Relaxed structures: R-3c IrF3(10-11) on Fm-3m KI(100)

2 cells of IrF3(10-11) on 2 of KI(100), with [1-210] along [011]; the film is strained by +4.4% and +1.5% in the plane and −3.2% along its normal. The learned potential PET-MAD placed the film on the substrate, for up to three pairs of terminations. DFT then relaxed up to 6 Å on each side of the interface, with the rest of the substrate held and the rest of the film rigid, and the same atoms of each slab alone.

The interface (54 F, 12 I, 18 Ir and 12 K atoms), relaxed in r2SCAN+rVV10:
96
Lattice="4.9589 0 0 0 9.9177 0 0 0 50.4" pbc="T T F"
I 0.001 0.001 6.72
I 0.001 4.96 6.72
K 2.482 2.482 6.754
K 2.482 7.441 6.754
K 0.012 0.009 10.226
I 2.476 2.48 10.242
K 0.012 4.968 10.226
I 2.476 7.439 10.242
I 0 0 13.74
K 2.479 2.479 13.74
I 0 4.959 13.74
K 2.479 7.438 13.74
K 0 0 17.246
I 2.479 2.479 17.246
K 0 4.959 17.246
I 2.479 7.438 17.246
I 4.95 9.913 20.606
K 2.464 7.421 20.661
I 4.915 4.88 21.152
K 2.45 2.222 21.577
I 2.624 8.859 23.791
K 0.173 6.519 24.244
I 2.715 3.995 24.949
F 0.398 1.942 25.445
K 0.228 9.566 26.273
Ir 0.78 3.431 26.562
F 4.246 7.236 26.552
F 2.838 0.808 26.9
F 0.948 5.27 27.395
F 4.014 3.197 27.821
F 1.598 7.902 27.829
Ir 2.294 2.199 28.09
Ir 0.066 6.834 28.281
F 0.694 0.989 28.487
F 3.341 5.758 28.587
F 4.194 8.507 29.087
F 1.662 3.525 29.468
F 3.257 1.204 29.733
F 0.881 6.306 30.044
Ir 4.905 0.163 30.177
Ir 2.491 5.142 30.271
F 4.125 4.003 30.492
F 1.626 8.999 30.51
F 0.738 1.7 31.215
F 3.319 6.735 31.182
F 1.631 4.411 31.908
F 4.11 9.37 31.908
Ir 4.937 3.297 32.179
Ir 2.457 8.256 32.179
F 3.275 2.197 32.45
F 0.795 7.156 32.45
F 4.121 4.867 33.151
F 1.641 9.826 33.151
F 0.801 2.583 33.865
F 3.28 7.542 33.865
Ir 2.457 1.474 34.135
Ir 4.937 6.433 34.135
F 4.12 0.373 34.407
F 1.641 5.332 34.407
F 3.272 3.044 35.11
F 0.793 8.003 35.11
F 1.631 0.766 35.822
F 4.11 5.725 35.822
Ir 2.457 4.61 36.092
Ir 4.937 9.569 36.092
F 0.795 3.51 36.363
F 3.275 8.469 36.363
F 4.121 1.221 37.065
F 1.641 6.18 37.065
F 3.28 3.897 37.778
F 0.801 8.855 37.778
Ir 4.937 2.787 38.048
Ir 2.457 7.746 38.048
F 1.641 1.687 38.32
F 4.12 6.646 38.32
F 3.186 9.349 39.042
F 0.825 4.305 39.079
F 4.1 2.04 39.712
F 1.624 7.034 39.715
Ir 4.949 5.898 39.999
Ir 2.403 0.999 40.054
F 0.655 0.054 40.43
F 3.4 4.69 40.386
F 4.092 7.551 40.698
F 1.693 2.655 41.002
F 3.121 0.202 41.75
F 0.854 5.307 41.831
Ir 4.762 8.987 41.959
F 1.55 8.062 42.141
Ir 2.619 3.966 42.181
F 4.052 2.799 42.332
Ir 2.446 6.435 42.711
F 0.412 0.378 43.174
F 3.857 7.715 43.323
F 1.709 3.235 43.643
F 3.58 5.026 43.593

The strained slab of R-3c IrF3(10-11) alone (54 F and 18 Ir atoms), relaxed in r2SCAN+rVV10:
72
Lattice="4.9589 0 0 0 9.9177 0 0 0 32" pbc="T T F"
F 0.281 1.823 6.99
F 4.231 7.348 8.054
Ir 0.545 3.235 8.155
F 2.9 0.93 8.264
F 3.635 3.532 8.883
F 0.819 5.149 8.87
F 1.64 7.801 9.339
Ir 2.224 2.211 9.437
Ir 0.059 6.842 9.664
F 0.853 0.827 9.902
F 3.323 5.791 10
F 4.231 8.484 10.528
F 1.646 3.473 10.909
F 3.411 1.275 11.05
F 0.845 6.234 11.422
Ir 0.002 0.135 11.573
Ir 2.484 5.118 11.669
F 4.135 3.993 11.891
F 1.657 8.953 11.912
F 0.779 1.673 12.625
F 3.322 6.705 12.572
F 1.652 4.384 13.308
F 4.132 9.342 13.308
Ir 4.958 3.269 13.579
Ir 2.479 8.228 13.579
F 3.296 2.169 13.849
F 0.817 7.128 13.849
F 4.142 4.839 14.551
F 1.663 9.798 14.551
F 0.823 2.555 15.265
F 3.302 7.514 15.265
Ir 2.479 1.446 15.534
Ir 4.958 6.405 15.534
F 4.142 0.346 15.807
F 1.663 5.304 15.807
F 3.294 3.016 16.509
F 0.815 7.975 16.509
F 1.652 0.738 17.221
F 4.132 5.697 17.221
Ir 2.479 4.583 17.492
Ir 4.958 9.542 17.492
F 0.817 3.483 17.762
F 3.296 8.441 17.762
F 4.142 1.194 18.464
F 1.663 6.153 18.464
F 3.302 3.869 19.178
F 0.823 8.828 19.178
Ir 4.958 2.76 19.447
Ir 2.479 7.719 19.447
F 1.663 1.659 19.72
F 4.142 6.618 19.72
F 3.207 9.321 20.441
F 0.846 4.277 20.478
F 4.121 2.013 21.112
F 1.646 7.006 21.114
Ir 0.012 5.871 21.398
Ir 2.424 0.972 21.453
F 0.676 0.026 21.829
F 3.421 4.663 21.786
F 4.114 7.523 22.098
F 1.714 2.627 22.401
F 3.143 0.174 23.149
F 0.876 5.279 23.23
Ir 4.784 8.96 23.358
F 1.572 8.035 23.541
Ir 2.641 3.938 23.58
F 4.074 2.772 23.731
Ir 2.467 6.408 24.11
F 0.433 0.35 24.574
F 3.879 7.687 24.723
F 1.73 3.207 25.043
F 3.602 4.999 24.992
